Relaxed structures: Fm-3m PbS(110) on F-43m NdPdBi(110)

4 cells of PbS(110) on 3 of NdPdBi(110), with [1-10] along [1-1-2]; the film is strained by −1.0% and −1.0% in the plane and +1.0% along its normal. The learned potential PET-MAD placed the film on the substrate, for up to three pairs of terminations. DFT then relaxed up to 6 Å on each side of the interface, with the rest of the substrate held and the rest of the film rigid, and the same atoms of each slab alone.

The interface (30 Bi, 30 Nd, 44 Pb, 30 Pd and 44 S atoms), relaxed in r2SCAN+rVV10:
178
Lattice="4.8059 6.7966 0 -9.6118 6.7966 0 0 0 60.48" pbc="T T F"
Bi -7.207 6.816 7.331
Bi -2.401 6.816 7.331
Bi 2.405 6.816 7.331
Nd -2.402 3.409 7.412
Nd 2.404 3.409 7.412
Nd -2.402 10.206 7.412
Pd -4.801 5.11 7.609
Pd 0.005 5.11 7.609
Pd -4.801 11.906 7.609
Pd -2.404 1.71 9.823
Bi -0.001 3.364 9.847
Nd -4.806 6.788 9.792
Nd 0 6.788 9.792
Pd -7.21 8.506 9.823
Pd -2.404 8.506 9.823
Bi -4.807 10.161 9.847
Bi -0.001 10.161 9.847
Nd -4.806 13.584 9.792
Nd -2.403 3.398 12.273
Nd 2.403 3.398 12.273
Pd -4.806 5.097 12.273
Pd 0 5.097 12.273
Bi -7.209 6.797 12.273
Bi -2.403 6.797 12.273
Bi 2.403 6.797 12.273
Nd -2.403 10.195 12.273
Pd -4.806 11.894 12.273
Nd 0 0 14.676
Pd -2.403 1.699 14.676
Bi -4.806 3.398 14.676
Bi 0 3.398 14.676
Nd -4.806 6.797 14.676
Nd 0 6.797 14.676
Pd -7.209 8.496 14.676
Pd -2.403 8.496 14.676
Bi -4.806 10.195 14.676
Nd -2.403 3.398 17.079
Nd 2.403 3.398 17.079
Pd -4.806 5.097 17.079
Pd 0 5.097 17.079
Bi -7.209 6.797 17.079
Bi -2.403 6.797 17.079
Bi 2.403 6.797 17.079
Nd -2.403 10.195 17.079
Pd -4.806 11.894 17.079
Nd 0 0 19.482
Pd -2.403 1.699 19.482
Bi -4.806 3.398 19.482
Bi 0 3.398 19.482
Nd -4.806 6.797 19.482
Nd 0 6.797 19.482
Pd -7.209 8.496 19.482
Pd -2.403 8.496 19.482
Bi -4.806 10.195 19.482
Nd -2.403 3.398 21.885
Nd 2.403 3.398 21.885
Pd -4.806 5.097 21.885
Pd 0 5.097 21.885
Bi -7.209 6.797 21.885
Bi -2.403 6.797 21.885
Bi 2.403 6.797 21.885
Nd -2.403 10.195 21.885
Pd -4.806 11.894 21.885
Nd 0 0 24.288
Pd -2.403 1.699 24.288
Bi -4.806 3.398 24.288
Bi 0 3.398 24.288
Nd -4.806 6.797 24.288
Nd 0 6.797 24.288
Pd -7.209 8.496 24.288
Pd -2.403 8.496 24.288
Bi -4.806 10.195 24.288
Nd 2.354 3.469 26.626
Bi -7.238 6.826 26.649
Bi -2.405 6.792 26.631
Nd -2.362 10.243 26.628
Pd -4.772 5.07 26.653
Pd -0.05 5.118 26.701
Bi 2.424 6.784 26.739
Nd -2.384 3.327 26.779
Pd -4.783 11.923 26.756
Pd -2.507 8.55 28.883
Pd -7.153 8.617 28.917
Bi -4.833 10.083 28.909
Nd -4.917 6.725 29.001
Bi -0.038 10.175 29.135
Bi 0.151 3.452 29.156
Nd -0.12 6.794 29.232
Pd 2.554 8.163 29.188
Nd -9.335 6.721 29.357
S -2.625 6.469 30.482
S -6.919 7.138 31.064
Pb -2.09 2.961 31.282
S -4.952 11.452 31.323
Pb 2.243 6.102 31.565
Pb -2.517 9.158 31.667
Pb -4.891 5.508 32.148
S -0.131 7.768 32.056
Pb -1.439 5.905 33.637
Pb -6.391 9.366 33.614
S 3.232 7.679 33.715
Pb -3.895 12.808 33.716
S -4.048 7.718 33.818
S 0.805 4.297 33.888
S -1.671 11.036 34.021
Pb 0.872 9.322 34.097
S -5.185 11.075 35.658
Pb -0.343 2.64 35.845
Pb 2.04 5.944 35.816
S -0.448 7.616 35.835
S -7.55 7.783 35.791
Pb -2.854 9.322 35.94
Pb -5.167 5.992 35.991
S -2.765 4.361 36.078
S 0.798 4.302 38.059
Pb -1.605 6.001 38.059
S -4.008 7.7 38.059
S 3.201 7.7 38.059
Pb -6.411 9.4 38.059
Pb 0.798 9.4 38.059
S -1.605 11.099 38.059
Pb -4.008 12.798 38.059
Pb -0.404 2.603 40.182
S -2.807 4.302 40.182
Pb -5.21 6.001 40.182
Pb 1.999 6.001 40.182
S -7.612 7.7 40.182
S -0.404 7.7 40.182
Pb -2.807 9.4 40.182
S -5.21 11.099 40.182
S 0.798 4.302 42.303
Pb -1.605 6.001 42.303
S -4.008 7.7 42.303
S 3.201 7.7 42.303
Pb -6.411 9.4 42.303
Pb 0.798 9.4 42.303
S -1.605 11.099 42.303
Pb -4.008 12.798 42.303
Pb -0.404 2.603 44.425
S -2.807 4.302 44.425
Pb -5.21 6.001 44.425
Pb 1.999 6.001 44.425
S -7.612 7.7 44.425
S -0.404 7.7 44.425
Pb -2.807 9.4 44.425
S -5.21 11.099 44.425
S 0.798 4.302 46.547
Pb -1.605 6.001 46.547
S -4.008 7.7 46.547
S 3.201 7.7 46.547
Pb -6.411 9.4 46.547
Pb 0.798 9.4 46.547
S -1.605 11.099 46.547
Pb -4.008 12.798 46.547
Pb -0.438 2.632 48.585
S -2.748 4.259 48.556
Pb -5.244 6.03 48.585
Pb 1.965 6.03 48.585
S -7.554 7.657 48.556
S -0.345 7.657 48.556
Pb -2.841 9.429 48.585
S -5.151 11.056 48.556
Pb -1.615 6.008 50.901
Pb -6.421 9.407 50.901
Pb 0.788 9.407 50.901
Pb -4.018 12.805 50.901
S 0.801 4.3 50.976
S -4.005 7.698 50.976
S 3.204 7.698 50.976
S -1.601 11.096 50.976
Pb -0.547 2.703 52.843
S -2.72 4.238 52.768
Pb -5.353 6.101 52.843
Pb 1.856 6.101 52.843
S -7.526 7.636 52.768
S -0.317 7.636 52.768
Pb -2.95 9.5 52.843
S -5.123 11.034 52.768

The strained slab of Fm-3m PbS(110) alone (44 Pb and 44 S atoms), relaxed in r2SCAN+rVV10:
88
Lattice="4.8059 6.7966 0 -9.6118 6.7966 0 0 0 34.56" pbc="T T F"
Pb -0.579 3.269 6.74
Pb 2.123 6.454 6.745
Pb -5.382 6.664 6.743
Pb -2.682 9.854 6.744
S -2.752 4.805 6.821
S -7.557 8.2 6.823
S -0.506 8.312 6.82
S -5.313 11.71 6.819
S -1.633 1.463 8.611
S -6.442 4.863 8.61
S 0.776 4.862 8.61
S -4.03 8.259 8.608
Pb -4.033 3.163 8.686
Pb -8.841 6.56 8.685
Pb -1.627 6.558 8.687
Pb -6.431 9.96 8.688
Pb -0.439 3.175 11.002
S -2.773 4.819 11.025
Pb -5.246 6.574 11
Pb 1.947 6.585 10.998
S -7.578 8.218 11.022
S -0.368 8.218 11.023
Pb -2.858 9.981 10.998
S -5.174 11.617 11.025
S -1.62 1.458 13.036
Pb -4.023 3.157 13.036
S -6.426 4.856 13.036
S 0.783 4.856 13.036
Pb -8.829 6.555 13.036
Pb -1.62 6.555 13.036
S -4.023 8.255 13.036
Pb -6.426 9.954 13.036
Pb -0.419 3.157 15.158
S -2.822 4.856 15.158
Pb -5.225 6.555 15.158
Pb 1.984 6.555 15.158
S -7.628 8.255 15.158
S -0.419 8.255 15.158
Pb -2.822 9.954 15.158
S -5.225 11.653 15.158
S -1.62 1.458 17.28
Pb -4.023 3.157 17.28
S -6.426 4.856 17.28
S 0.783 4.856 17.28
Pb -8.829 6.555 17.28
Pb -1.62 6.555 17.28
S -4.023 8.255 17.28
Pb -6.426 9.954 17.28
Pb -0.419 3.157 19.402
S -2.822 4.856 19.402
Pb -5.225 6.555 19.402
Pb 1.984 6.555 19.402
S -7.628 8.255 19.402
S -0.419 8.255 19.402
Pb -2.822 9.954 19.402
S -5.225 11.653 19.402
S -1.62 1.458 21.524
Pb -4.023 3.157 21.524
S -6.426 4.856 21.524
S 0.783 4.856 21.524
Pb -8.829 6.555 21.524
Pb -1.62 6.555 21.524
S -4.023 8.255 21.524
Pb -6.426 9.954 21.524
S -2.763 4.813 23.533
S -7.569 8.211 23.533
S -0.36 8.211 23.533
S -5.166 11.61 23.533
Pb -0.454 3.186 23.562
Pb -5.26 6.585 23.562
Pb 1.949 6.585 23.562
Pb -2.857 9.983 23.562
Pb -4.034 3.164 25.877
Pb -8.839 6.563 25.877
Pb -1.631 6.563 25.877
Pb -6.437 9.961 25.877
S -1.617 1.456 25.953
S -6.423 4.854 25.953
S 0.786 4.854 25.953
S -4.02 8.252 25.953
S -2.736 4.792 27.744
S -7.541 8.19 27.744
S -0.333 8.19 27.744
S -5.138 11.588 27.744
Pb -0.562 3.257 27.82
Pb -5.368 6.655 27.82
Pb 1.841 6.655 27.82
Pb -2.965 10.054 27.82
